Relaxed structures: Fm-3m Al(111) on Fm-3m PrH2(111)

13 cells of Al(111) on 7 of PrH2(111), with [4-1-3] along [2-31]; the film is strained by +2.2% and +2.2% in the plane and −1.6% along its normal. The learned potential PET-MAD placed the film on the substrate, for up to three pairs of terminations. DFT then relaxed up to 6 Å on each side of the interface, with the rest of the substrate held and the rest of the film rigid, and the same atoms of each slab alone.

The interface (Al78H56Pr28), relaxed in r2SCAN+rVV10:
162
Lattice="-1.9592 10.1805 0 -7.8369 -6.787 0 0 0 38.4" pbc="T T F"
H -7.841 -4.525 6.728
H -5.882 -1.132 6.728
H -1.964 -1.132 6.728
H -7.841 2.262 6.728
H -3.923 2.262 6.728
H -5.882 5.655 6.728
H -1.964 5.655 6.728
Pr -5.88 -3.396 7.671
Pr -7.84 -0.003 7.671
Pr -3.921 -0.003 7.671
Pr -0.002 -0.003 7.671
Pr -5.88 3.391 7.671
Pr -1.962 3.391 7.671
Pr -3.921 6.784 7.671
H -7.846 -2.266 8.446
H -3.927 -2.266 8.446
H -5.887 1.128 8.446
H -1.968 1.128 8.446
H -7.846 4.521 8.446
H -3.927 4.521 8.446
H -1.968 7.915 8.446
H -5.879 -3.392 10.012
H -7.838 0.001 10.012
H -3.919 0.001 10.012
H -0.001 0.001 10.012
H -5.879 3.395 10.012
H -1.96 3.395 10.012
H -3.919 6.788 10.012
Pr -7.836 -2.263 10.893
Pr -3.918 -2.263 10.893
Pr -5.877 1.13 10.893
Pr -1.959 1.13 10.893
Pr -7.836 4.524 10.893
Pr -3.918 4.524 10.893
Pr -1.959 7.917 10.893
H -7.837 -4.525 11.75
H -5.878 -1.131 11.75
H -1.959 -1.131 11.75
H -7.837 2.262 11.75
H -3.919 2.262 11.75
H -5.878 5.656 11.75
H -1.959 5.656 11.75
H -7.827 -2.254 13.315
H -3.901 -2.27 13.316
H -5.865 1.131 13.32
H -1.95 1.132 13.319
H -7.835 4.521 13.316
H -3.907 4.52 13.319
H -1.948 7.918 13.305
Pr -7.841 -4.522 14.072
Pr -5.857 -1.122 14.069
Pr -1.931 -1.134 14.096
Pr -7.834 2.246 14.097
Pr -3.906 2.259 14.103
Pr -5.86 5.637 14.07
Pr -1.956 5.669 14.097
H -7.83 -6.774 14.944
H -5.868 -3.394 14.93
H -7.815 -0.007 14.943
H -3.921 6.78 14.943
H -3.899 0.005 14.979
H -5.866 3.379 14.981
H -1.963 3.399 14.979
H -7.862 -4.538 16.502
H -5.852 -1.089 16.499
H -1.863 -1.115 16.527
H -7.846 2.186 16.529
H -5.839 5.634 16.505
H -1.996 5.726 16.529
H -3.901 2.263 16.559
H -7.83 -2.264 16.821
H -3.902 -2.253 16.831
H -7.819 4.52 16.835
Pr -5.864 -3.392 17.326
Pr -7.799 -6.748 17.37
Pr -3.897 -0.054 17.436
Pr -7.793 -0.042 17.369
Pr -5.915 3.419 17.435
Pr -1.902 3.43 17.432
Pr -3.952 6.788 17.368
H -5.855 1.132 17.51
H -1.943 1.14 17.527
H -3.91 4.526 17.487
H -1.94 7.922 18.088
Al -1.948 7.919 19.993
Al -7.454 -4.142 20.109
Al -5.726 -1.634 20.099
Al -6.371 5.796 20.11
Al -2.852 -1.961 20.171
Al -8.603 -1.5 20.177
Al -8.088 3.469 20.176
Al -1.265 0.335 20.281
Al -6.875 0.943 20.268
Al -3.561 5.505 20.271
Al -4.053 0.652 20.472
Al -2.435 2.937 20.473
Al -5.212 3.206 20.471
Al -7.507 -5.717 22.496
Al -5.865 -3.382 22.46
Al -4.222 -1.093 22.541
Al -7.065 -0.79 22.5
Al -8.299 1.839 22.484
Al -6.645 4.226 22.543
Al -2.078 6.286 22.496
Al -4.972 6.532 22.497
Al -3.3 8.845 22.483
Al -2.53 1.296 22.611
Al -5.437 1.566 22.608
Al -0.845 3.683 22.554
Al -3.741 3.962 22.613
Al -6.013 -5.021 24.792
Al -4.355 -2.671 24.792
Al -7.218 -2.41 24.792
Al -2.697 -0.322 24.792
Al -5.56 -0.061 24.792
Al -8.424 0.2 24.792
Al -1.039 2.027 24.792
Al -3.903 2.288 24.792
Al -6.766 2.549 24.792
Al -9.63 2.81 24.792
Al -2.245 4.638 24.792
Al -5.108 4.899 24.792
Al -3.45 7.248 24.792
Al -7.369 -4.064 27.051
Al -2.848 -1.975 27.051
Al -5.711 -1.714 27.051
Al -8.575 -1.453 27.051
Al -1.19 0.374 27.051
Al -4.053 0.635 27.051
Al -6.917 0.896 27.051
Al -2.396 2.984 27.051
Al -5.259 3.245 27.051
Al -8.122 3.506 27.051
Al -3.601 5.595 27.051
Al -6.465 5.856 27.051
Al -1.943 7.944 27.051
Al -7.517 -5.717 29.307
Al -5.859 -3.368 29.307
Al -4.201 -1.018 29.307
Al -7.065 -0.757 29.307
Al -2.543 1.331 29.307
Al -5.407 1.592 29.307
Al -8.271 1.853 29.307
Al -0.886 3.68 29.307
Al -3.749 3.941 29.307
Al -6.613 4.202 29.307
Al -2.091 6.291 29.307
Al -4.955 6.552 29.307
Al -3.297 8.901 29.307
Al -6.009 -5.026 31.594
Al -4.352 -2.677 31.594
Al -7.215 -2.416 31.594
Al -2.694 -0.328 31.594
Al -5.557 -0.067 31.594
Al -8.421 0.194 31.594
Al -1.036 2.022 31.594
Al -3.9 2.283 31.594
Al -6.763 2.544 31.594
Al -9.627 2.805 31.594
Al -2.242 4.632 31.594
Al -5.105 4.893 31.594
Al -3.447 7.242 31.594

The strained slab of Fm-3m Al(111) alone (Al78), relaxed in r2SCAN+rVV10:
78
Lattice="-1.9592 10.1805 0 -7.8369 -6.787 0 0 0 25.6" pbc="T T F"
Al -7.366 -4.071 7.121
Al -2.845 -1.982 7.121
Al -5.708 -1.721 7.121
Al -8.572 -1.46 7.121
Al -1.187 0.367 7.121
Al -4.051 0.628 7.121
Al -6.914 0.889 7.121
Al -2.393 2.977 7.121
Al -5.256 3.238 7.121
Al -8.12 3.499 7.121
Al -3.598 5.588 7.121
Al -6.462 5.849 7.121
Al -1.941 7.937 7.121
Al -7.524 -5.727 9.427
Al -5.866 -3.378 9.427
Al -4.208 -1.029 9.427
Al -7.071 -0.768 9.427
Al -2.55 1.321 9.427
Al -5.414 1.582 9.427
Al -8.277 1.843 9.427
Al -0.892 3.67 9.427
Al -3.756 3.931 9.427
Al -6.619 4.192 9.427
Al -2.098 6.28 9.427
Al -4.962 6.542 9.427
Al -3.304 8.891 9.427
Al -6.008 -5.027 11.67
Al -4.35 -2.678 11.67
Al -7.213 -2.417 11.67
Al -2.692 -0.329 11.67
Al -5.555 -0.068 11.67
Al -8.419 0.193 11.67
Al -1.034 2.021 11.67
Al -3.898 2.282 11.67
Al -6.761 2.543 11.67
Al -9.624 2.804 11.67
Al -2.24 4.631 11.67
Al -5.103 4.892 11.67
Al -3.445 7.241 11.67
Al -7.364 -4.07 13.93
Al -2.843 -1.982 13.93
Al -5.706 -1.721 13.93
Al -8.57 -1.46 13.93
Al -1.185 0.367 13.93
Al -4.048 0.628 13.93
Al -6.912 0.889 13.93
Al -2.39 2.978 13.93
Al -5.254 3.239 13.93
Al -8.117 3.5 13.93
Al -3.596 5.588 13.93
Al -6.46 5.849 13.93
Al -1.938 7.938 13.93
Al -7.512 -5.724 16.185
Al -5.854 -3.374 16.185
Al -4.196 -1.025 16.185
Al -7.06 -0.764 16.185
Al -2.538 1.324 16.185
Al -5.402 1.586 16.185
Al -8.265 1.846 16.185
Al -0.881 3.674 16.185
Al -3.744 3.935 16.185
Al -6.608 4.196 16.185
Al -2.086 6.284 16.185
Al -4.95 6.545 16.185
Al -3.292 8.895 16.185
Al -6.004 -5.033 18.473
Al -4.347 -2.684 18.473
Al -7.21 -2.423 18.473
Al -2.689 -0.334 18.473
Al -5.552 -0.073 18.473
Al -8.416 0.188 18.473
Al -1.031 2.015 18.473
Al -3.894 2.276 18.473
Al -6.758 2.537 18.473
Al -9.621 2.798 18.473
Al -2.237 4.625 18.473
Al -5.1 4.886 18.473
Al -3.442 7.236 18.473
